Relaxed structures: Fm-3m Mg2Sn(111) on I4/mmm K2MgH4(001)

5 cells of Mg2Sn(111) on 6 of K2MgH4(001), with [1-21] along [010]; the film is strained by +0.4% and −3.4% in the plane and +0.9% along its normal. The learned potential PET-MAD placed the film on the substrate, for up to three pairs of terminations. DFT then relaxed up to 6 Å on each side of the interface, with the rest of the substrate held and the rest of the film rigid, and the same atoms of each slab alone.

The interface (72 H, 36 K, 78 Mg and 30 Sn atoms), relaxed in r2SCAN+rVV10:
216
Lattice="-7.9723 0 0 -3.9862 -11.9585 0 0 0 56" pbc="T T F"
K -9.968 -9.97 7.49
K -5.982 -9.97 7.49
H -7.979 -7.976 7.454
H -3.993 -7.976 7.454
K -5.982 -5.984 7.49
K -1.996 -5.984 7.49
H -7.979 -3.99 7.454
H -3.993 -3.99 7.454
K -5.982 -1.998 7.49
K -1.996 -1.998 7.49
H -3.993 -0.004 7.454
H -0.007 -0.004 7.454
H -9.968 -11.954 9.444
H -5.982 -11.954 9.444
H -7.969 -9.965 9.448
H -3.983 -9.965 9.448
H -9.968 -7.968 9.444
Mg -7.973 -7.972 9.428
H -5.982 -7.968 9.444
Mg -3.987 -7.972 9.428
H -7.969 -5.979 9.448
H -3.983 -5.979 9.448
Mg -7.973 -3.986 9.428
H -5.982 -3.982 9.444
Mg -3.987 -3.986 9.428
H -1.995 -3.982 9.444
H -7.969 -1.993 9.448
H -3.983 -1.993 9.448
Mg -3.987 0 9.428
Mg -0.001 0 9.428
K -9.972 -9.97 11.364
K -5.986 -9.97 11.364
H -7.975 -7.973 11.432
H -3.989 -7.973 11.432
K -5.986 -5.984 11.364
K -1.999 -5.984 11.364
H -7.975 -3.987 11.432
H -3.989 -3.987 11.432
K -5.986 -1.997 11.364
K -1.999 -1.997 11.364
H -3.989 -0.001 11.432
H -0.003 -0.001 11.432
H -9.965 -9.965 14.134
H -5.979 -9.965 14.134
H -5.979 -5.979 14.134
H -1.993 -5.979 14.134
H -5.979 -1.993 14.134
H -1.993 -1.993 14.134
K -7.972 -7.972 14.184
K -3.986 -7.972 14.184
K -7.972 -3.986 14.184
K -3.986 -3.986 14.184
K -3.986 0 14.184
K 0 0 14.184
Mg -9.965 -9.965 16.133
H -7.972 -9.965 16.133
Mg -5.979 -9.965 16.133
H -3.986 -9.965 16.133
H -9.965 -7.972 16.133
H -5.979 -7.972 16.133
H -7.972 -5.979 16.133
Mg -5.979 -5.979 16.133
H -3.986 -5.979 16.133
Mg -1.993 -5.979 16.133
H -5.979 -3.986 16.133
H -1.993 -3.986 16.133
H -7.972 -1.993 16.133
Mg -5.979 -1.993 16.133
H -3.986 -1.993 16.133
Mg -1.993 -1.993 16.133
H -5.979 0 16.133
H -1.993 0 16.133
H -9.965 -9.965 18.131
H -5.979 -9.965 18.131
K -7.972 -7.972 18.082
K -3.986 -7.972 18.082
H -5.979 -5.979 18.131
H -1.993 -5.979 18.131
K -7.972 -3.986 18.082
K -3.986 -3.986 18.082
H -5.979 -1.993 18.131
H -1.993 -1.993 18.131
K -3.986 0 18.082
K 0 0 18.082
H -7.952 -11.928 20.796
H -3.989 -11.949 20.832
H -7.975 -4.006 20.832
H -3.966 -4.027 20.796
K -9.965 -9.956 20.913
K -5.963 -9.946 20.913
H -7.964 -7.953 20.892
H -3.977 -8.001 20.892
K -9.949 -6.008 20.913
K -5.979 -5.999 20.913
K -5.981 -1.998 20.874
K -1.972 -1.998 20.877
H -3.964 -1.998 22.652
H -5.919 -11.953 22.817
H -7.954 -9.973 22.778
H -3.968 -5.982 22.779
Mg -7.973 -3.986 22.817
H -6.026 -3.981 22.783
Mg -3.958 -3.963 22.774
H -1.933 -4.002 22.818
Mg -7.973 -0.011 22.817
H -6.026 -0.016 22.783
Mg -3.958 -0.033 22.773
H -9.958 -7.987 22.95
Mg -7.963 -8.032 22.901
H -5.972 -7.968 22.949
Mg -3.977 -7.924 22.9
H -7.979 -1.998 22.92
H -3.978 -9.938 22.952
H -7.964 -6.017 22.952
H -4.01 -3.922 24.623
H -4.01 -0.075 24.623
K -9.923 -10.124 24.745
K -5.936 -5.831 24.745
K -5.938 -10.03 24.814
K -9.924 -5.926 24.814
K -5.902 -1.998 24.754
K -2.025 -1.999 24.933
H -3.963 -11.886 25.083
H -8.005 -8.371 25.08
H -4.019 -7.585 25.081
H -7.95 -4.07 25.082
Mg -3.97 -11.675 27.166
Mg -8.017 -8.916 27.176
Mg -4.032 -7.043 27.174
Mg -7.956 -4.283 27.166
Mg -3.968 -2 27.846
Sn -6.665 -11.489 28.04
Sn -2.679 -4.467 28.04
Sn -10.645 -9.253 28.131
Sn -6.659 -6.704 28.13
Sn -6.655 -2 28.191
Mg -9.336 -11.512 29.184
Mg -5.363 -9.167 29.176
Mg -9.35 -6.787 29.176
Mg -5.35 -4.444 29.185
Mg -1.289 -1.998 29.211
Mg -6.629 -11.556 31.039
Mg -2.643 -4.401 31.039
Mg -10.623 -9.179 31.08
Mg -6.637 -6.777 31.08
Mg -6.621 -1.999 31.112
Sn -9.312 -11.566 32.088
Sn -5.326 -9.174 32.088
Sn -9.312 -6.782 32.088
Sn -5.326 -4.391 32.088
Sn -1.34 -1.999 32.088
Mg -4.017 -11.565 33.08
Mg -8.003 -9.174 33.08
Mg -4.017 -6.782 33.08
Mg -8.003 -4.39 33.08
Mg -4.017 -1.998 33.08
Mg -9.296 -11.565 35.017
Mg -5.31 -9.173 35.017
Mg -9.296 -6.781 35.017
Mg -5.31 -4.39 35.017
Mg -1.323 -1.998 35.017
Sn -3.997 -11.566 36.011
Sn -7.984 -9.174 36.011
Sn -3.997 -6.782 36.011
Sn -7.984 -4.391 36.011
Sn -3.997 -1.999 36.011
Mg -6.674 -11.565 37.003
Mg -10.66 -9.174 37.003
Mg -6.674 -6.782 37.003
Mg -2.688 -4.39 37.003
Mg -6.674 -1.998 37.003
Mg -3.981 -11.565 38.94
Mg -7.967 -9.173 38.94
Mg -3.981 -6.781 38.94
Mg -7.967 -4.39 38.94
Mg -3.981 -1.998 38.94
Sn -6.655 -11.566 39.935
Sn -10.641 -9.174 39.935
Sn -6.655 -6.782 39.935
Sn -2.669 -4.391 39.935
Sn -6.655 -1.999 39.935
Mg -9.332 -11.565 40.927
Mg -5.345 -9.174 40.927
Mg -9.332 -6.782 40.927
Mg -5.345 -4.39 40.927
Mg -1.359 -1.998 40.927
Mg -6.638 -11.565 42.863
Mg -10.624 -9.173 42.863
Mg -6.638 -6.781 42.863
Mg -2.652 -4.39 42.863
Mg -6.638 -1.998 42.863
Sn -9.312 -11.566 43.858
Sn -5.326 -9.174 43.858
Sn -9.312 -6.782 43.858
Sn -5.326 -4.391 43.858
Sn -1.34 -1.999 43.858
Mg -4.019 -11.566 44.876
Mg -8.005 -9.175 44.876
Mg -4.019 -6.783 44.876
Mg -8.005 -4.391 44.876
Mg -4.019 -2 44.876
Mg -9.307 -11.567 46.751
Mg -5.321 -9.175 46.751
Mg -9.307 -6.784 46.751
Mg -5.321 -4.392 46.751
Mg -1.334 -2 46.751
Sn -4.003 -11.569 47.849
Sn -7.989 -9.177 47.849
Sn -4.003 -6.785 47.849
Sn -7.989 -4.394 47.849
Sn -4.003 -2.002 47.849
Mg -6.681 -11.568 48.549
Mg -10.668 -9.176 48.549
Mg -6.681 -6.784 48.549
Mg -2.695 -4.393 48.549
Mg -6.681 -2.001 48.549

The strained slab of Fm-3m Mg2Sn(111) alone (60 Mg and 30 Sn atoms), relaxed in r2SCAN+rVV10:
90
Lattice="-7.9723 0 0 -3.9862 -11.9585 0 0 0 34.56" pbc="T T F"
Mg -3.958 -11.564 6.701
Mg -7.944 -9.175 6.703
Mg -3.959 -6.782 6.702
Mg -7.944 -4.392 6.702
Mg -3.958 -1.999 6.701
Sn -6.638 -11.566 7.406
Sn -10.625 -9.176 7.405
Sn -6.639 -6.783 7.405
Sn -2.651 -4.392 7.406
Sn -6.638 -2 7.404
Mg -9.302 -11.567 8.502
Mg -5.316 -9.176 8.502
Mg -9.302 -6.785 8.502
Mg -5.316 -4.394 8.501
Mg -1.328 -2.001 8.502
Mg -6.615 -11.567 10.373
Mg -10.601 -9.175 10.374
Mg -6.615 -6.783 10.374
Mg -2.629 -4.391 10.373
Mg -6.615 -2 10.373
Sn -9.296 -11.566 11.397
Sn -5.31 -9.174 11.397
Sn -9.296 -6.782 11.397
Sn -5.31 -4.391 11.397
Sn -1.324 -1.999 11.397
Mg -4 -11.565 12.389
Mg -7.987 -9.174 12.389
Mg -4 -6.782 12.389
Mg -7.987 -4.39 12.389
Mg -4 -1.999 12.389
Mg -9.279 -11.565 14.326
Mg -5.293 -9.173 14.326
Mg -9.279 -6.781 14.326
Mg -5.293 -4.39 14.326
Mg -1.307 -1.998 14.326
Sn -3.981 -11.566 15.321
Sn -7.967 -9.174 15.321
Sn -3.981 -6.782 15.321
Sn -7.967 -4.391 15.321
Sn -3.981 -1.999 15.321
Mg -6.658 -11.565 16.313
Mg -10.644 -9.174 16.313
Mg -6.658 -6.782 16.313
Mg -2.672 -4.39 16.313
Mg -6.658 -1.999 16.313
Mg -3.965 -11.565 18.249
Mg -7.951 -9.173 18.249
Mg -3.965 -6.781 18.249
Mg -7.951 -4.39 18.249
Mg -3.965 -1.998 18.249
Sn -6.638 -11.566 19.244
Sn -10.625 -9.174 19.244
Sn -6.639 -6.782 19.244
Sn -2.652 -4.391 19.244
Sn -6.638 -1.999 19.244
Mg -9.315 -11.565 20.236
Mg -5.329 -9.174 20.236
Mg -9.315 -6.782 20.236
Mg -5.329 -4.39 20.236
Mg -1.343 -1.999 20.236
Mg -6.622 -11.565 22.173
Mg -10.608 -9.173 22.173
Mg -6.622 -6.781 22.173
Mg -2.636 -4.39 22.173
Mg -6.622 -1.998 22.173
Sn -9.296 -11.566 23.167
Sn -5.31 -9.174 23.167
Sn -9.296 -6.782 23.167
Sn -5.31 -4.391 23.167
Sn -1.324 -1.999 23.167
Mg -4.003 -11.567 24.185
Mg -7.989 -9.175 24.185
Mg -4.003 -6.783 24.185
Mg -7.989 -4.391 24.185
Mg -4.003 -2 24.185
Mg -9.29 -11.567 26.06
Mg -5.304 -9.175 26.06
Mg -9.29 -6.784 26.06
Mg -5.304 -4.392 26.06
Mg -1.318 -2 26.06
Sn -3.986 -11.569 27.159
Sn -7.972 -9.177 27.159
Sn -3.986 -6.785 27.159
Sn -7.972 -4.394 27.159
Sn -3.986 -2.002 27.159
Mg -6.665 -11.568 27.859
Mg -10.651 -9.176 27.859
Mg -6.665 -6.784 27.859
Mg -2.679 -4.393 27.859
Mg -6.665 -2.001 27.859
